Relaxed crystal structures

MnB2 (P63/mmc), no spin, relaxed in PBE:
{"group": "P6_3/mmc", "cell": {"a": 2.775, "c": 6.944}, "sites": [["Mn", "2c", "1/3", "2/3", 0.25], ["B", "4f", "1/3", "2/3", 0.5517]]}

WReB4 (P-6m2), relaxed in PBE:
{"group": "P-6m2", "cell": {"a": 2.917, "c": 7.636}, "sites": [["Re", "1c", "1/3", "2/3", 0], ["W", "1f", "2/3", "1/3", 0.5], ["B", "2h", "1/3", "2/3", 0.2901], ["B", "2i", "2/3", "1/3", 0.2027]]}

WB2 (P63/mmc), no spin, relaxed in PBE:
{"group": "P6_3/mmc", "cell": {"a": 2.931, "c": 7.755}, "sites": [["W", "2c", "1/3", "2/3", 0.25], ["B", "4f", "1/3", "2/3", 0.5405]]}

TiReB4 (P63mc), relaxed in PBE:
{"group": "P6_3mc", "cell": {"a": 2.985, "c": 14.064}, "sites": [["Re", "2b", "1/3", "2/3", 0.1378], ["Ti", "2b", "1/3", "2/3", 0.3668], ["B", "2b", "1/3", "2/3", 0.9848], ["B", "2b", "1/3", "2/3", 0.5274], ["B", "2a", 0, 0, 0.2583], ["B", "2b", "1/3", "2/3", 0.7534]]}

VWB4 (P63mc), no spin, relaxed in PBE:
{"group": "P6_3mc", "cell": {"a": 2.978, "c": 13.731}, "sites": [["W", "2b", "1/3", "2/3", 0.1378], ["V", "2b", "1/3", "2/3", 0.3643], ["B", "2b", "1/3", "2/3", 0.9764], ["B", "2b", "1/3", "2/3", 0.5208], ["B", "2a", 0, 0, 0.259], ["B", "2b", "1/3", "2/3", 0.7562]]}

VMnB8 (P21212), relaxed in PBE:
{"group": "P2_12_12", "cell": {"a": 4.75, "b": 5.473, "c": 5.743}, "sites": [["V", "2a", 0, 0, 0.1301], ["Mn", "2a", 0, 0, 0.6197], ["B", "4c", 0.1656, 0.6356, 0.1267], ["B", "4c", 0.223, 0.3218, 0.127], ["B", "4c", 0.164, 0.6331, 0.6243], ["B", "4c", 0.2233, 0.3194, 0.6239]]}

WOsB4 (Pmma), relaxed in PBE:
{"group": "Pmma", "cell": {"a": 7.545, "b": 2.91, "c": 5.075}, "sites": [["W", "2e", 0.25, 0, 0.3325], ["Os", "2f", 0.25, 0.5, 0.8338], ["B", "4i", 0.5469, 0, 0.333], ["B", "4j", 0.5451, 0.5, 0.8338]]}
